Relaxed structures from a DFT study of these cases:
- bulk polar (Pca21) Hf0.5Zr0.5O2; ordered alloy, stress-free
- bulk bcc Mo; stress-free
- a shorted capacitor of polar (Pca21) Hf0.5Zr0.5O2 (001) between Mo(110) electrodes; 8 cation planes thick, ordered alloy, bcc Mo strained to fit the film, abrupt single-domain model

They can include metastable forms, forms that only their symmetry keeps from distorting, and reference structures, such as a clean host or a free molecule. Many lattices were held, and may come from another functional. Learned potentials proposed many of the starting structures, and made any amorphous part.

A periodic stack of film and electrode (24 Hf, 55 Mo, 95 O and 24 Zr atoms), relaxed in r2SCAN+rVV10 with its third lattice vector free:
198
Lattice="5.2453 0 0 0.0046 15.1053 0 1.4669 2.6495 31.6209" pbc="T T T"
Hf 5.128 5.004 0.038
O 0.802 1.588 0.573
O 3.414 5.99 0.626
O 3.409 11.036 0.646
O 0.782 11.629 0.731
O 3.482 0.975 0.768
O 0.84 6.598 0.803
O 1.44 3.959 1.077
O 4.033 8.591 1.132
O 4.073 3.607 1.189
O 1.393 9.076 1.15
O 4.033 13.622 1.168
O 1.39 14.115 1.171
Hf 0.188 2.573 2.415
Zr 2.778 5.001 2.439
Zr 2.797 10.045 2.436
Hf 0.185 7.687 2.469
Hf 0.189 12.691 2.456
Zr 2.819 15.013 2.49
O 1.943 1.631 3.128
O 4.579 0.933 3.213
O 4.546 5.989 3.159
O 1.926 6.68 3.202
O 4.568 11.019 3.19
O 1.945 11.725 3.185
O 1.194 3.978 3.649
O 3.841 3.619 3.688
O 3.86 8.66 3.696
O 1.227 9.047 3.709
O 3.885 13.664 3.73
O 1.235 14.063 3.731
Zr 2.474 2.612 4.967
Hf 5.085 4.963 4.953
Zr 2.472 7.664 4.995
Hf 5.091 10.007 4.987
Zr 2.471 12.691 5.017
Hf 5.098 15.026 5.009
O 3.325 0.898 5.671
O 0.705 1.624 5.686
O 3.339 5.944 5.663
O 0.699 6.66 5.69
O 3.338 10.981 5.691
O 0.71 11.693 5.727
O 4.048 3.592 6.223
O 1.402 3.994 6.206
O 4.048 8.635 6.245
O 1.401 9.033 6.246
O 4.045 13.66 6.269
O 1.4 14.063 6.275
Hf 5.428 2.63 7.495
Zr 2.802 4.972 7.495
Hf 5.429 7.663 7.505
Zr 2.801 10.014 7.525
Hf 5.435 12.708 7.54
Zr 2.811 15.048 7.538
O 4.584 0.921 8.208
O 1.951 1.67 8.169
O 4.569 5.966 8.202
O 1.95 6.696 8.177
O 4.572 11.008 8.237
O 1.943 11.722 8.239
O 3.872 3.599 8.756
O 1.228 4.007 8.753
O 3.875 8.64 8.777
O 1.233 9.035 8.776
O 3.881 13.666 8.796
O 1.24 14.072 8.818
Zr 2.459 2.622 10.031
Hf 5.08 4.964 10.018
Zr 2.469 7.646 10.036
Hf 5.101 10 10.033
Zr 2.477 12.702 10.085
Hf 5.08 15.036 10.061
O 0.672 1.663 10.687
O 3.314 5.926 10.69
O 0.677 6.686 10.701
O 3.291 15.978 10.675
O 3.354 10.977 10.752
O 0.708 11.686 10.798
O 4.024 3.592 11.287
O 1.382 4.016 11.288
O 4.054 8.638 11.31
O 1.403 9.032 11.311
O 4.043 13.647 11.323
O 1.386 14.075 11.362
Hf 5.437 2.661 12.54
Zr 2.813 4.962 12.567
Hf 5.436 7.65 12.55
Zr 2.812 9.992 12.56
Hf 5.465 12.706 12.61
Zr 2.807 15.071 12.586
O 1.978 1.723 13.136
O 4.645 15.985 13.118
O 4.603 5.928 13.189
O 1.981 6.736 13.151
O 1.982 11.724 13.223
O 4.525 11.065 13.471
O 3.895 3.562 13.823
O 1.246 4.034 13.831
O 3.9 8.637 13.845
O 3.944 13.68 13.811
O 1.26 9.046 13.86
O 1.304 14.046 13.951
Hf 5.063 15.11 15
Zr 2.41 2.664 15.094
Hf 5.041 4.952 15.086
Zr 2.433 7.57 15.079
Hf 5.104 9.906 15.119
Zr 2.654 12.649 15.094
O 3.2 15.93 15.474
O 5.859 1.711 15.572
O 3.215 5.817 15.571
O 5.859 6.711 15.669
O 1.043 11.525 15.718
O 3.936 8.598 16.35
O 3.811 11.202 16.294
O 3.943 3.53 16.384
O 1.237 4.061 16.399
O 4.126 13.762 16.388
O 1.352 8.97 16.48
Hf 5.549 12.589 17.311
Zr 2.763 15.115 17.487
Hf 5.388 2.61 17.574
Hf 5.343 7.66 17.63
Zr 2.782 4.786 17.662
Zr 2.816 9.879 17.668
O 2.047 1.908 17.813
O 4.64 15.895 17.922
O 4.134 6.165 18.04
O 1.494 6.326 18.404
O 1.715 11.43 18.388
O 1.25 13.994 18.503
Mo 2.036 2.264 19.955
Mo 5.963 10.311 20.023
Mo 4.75 15.943 20.034
Mo 1.451 4.927 20.127
Mo 1.338 7.676 20.124
Mo 3.72 9.008 20.148
Mo 3.058 11.814 20.116
Mo 4.363 3.568 20.15
Mo 4.04 6.294 20.152
Mo 5.307 13.179 20.236
Mo 2.42 14.549 20.254
Mo 5.861 2.86 22.231
Mo 3.45 16.621 22.235
Mo 2.984 4.241 22.262
Mo 5.412 5.631 22.273
Mo 2.556 6.991 22.29
Mo 4.97 8.356 22.289
Mo 2.086 9.752 22.257
Mo 4.485 11.094 22.258
Mo 1.583 12.439 22.26
Mo 3.952 13.855 22.274
Mo 1.065 15.264 22.252
Mo 2.045 2.201 24.423
Mo 4.425 3.558 24.44
Mo 3.029 11.784 24.446
Mo 5.402 13.161 24.445
Mo 2.51 14.54 24.43
Mo 4.888 15.931 24.422
Mo 1.571 4.913 24.451
Mo 3.979 6.295 24.461
Mo 1.137 7.685 24.455
Mo 3.507 9.048 24.472
Mo 5.883 10.409 24.456
Mo 5.846 2.882 26.634
Mo 3.001 4.256 26.649
Mo 2.513 6.949 26.622
Mo 3.946 13.839 26.593
Mo 6.369 15.23 26.592
Mo 3.489 16.586 26.589
Mo 5.392 5.581 26.66
Mo 4.899 8.335 26.65
Mo 2.076 9.772 26.681
Mo 4.44 11.118 26.665
Mo 1.561 12.473 26.671
Mo 4.884 15.81 28.636
Mo 2.146 17.336 28.646
Mo 6.401 7.674 28.734
Mo 3.59 8.995 28.679
Mo 5.358 13.252 28.722
Mo 3.907 6.175 28.832
Mo 2.452 14.526 28.844
Mo 4.469 3.451 28.876
Mo 1.423 4.776 28.901
Mo 5.861 10.304 28.901
Mo 3.017 11.966 28.852
O 2.818 7.629 30.098
O 5.618 6.361 30.225
O 4.86 11.835 30.219
O 2.109 10.995 30.434
O 2.187 16.108 30.355
O 4.785 16.967 30.39
Zr 3.915 10.307 31.538
Zr 3.898 15.362 31.545
Hf 6.533 17.64 31.522
Zr 4.051 5.187 31.593
Hf 6.545 12.656 31.561
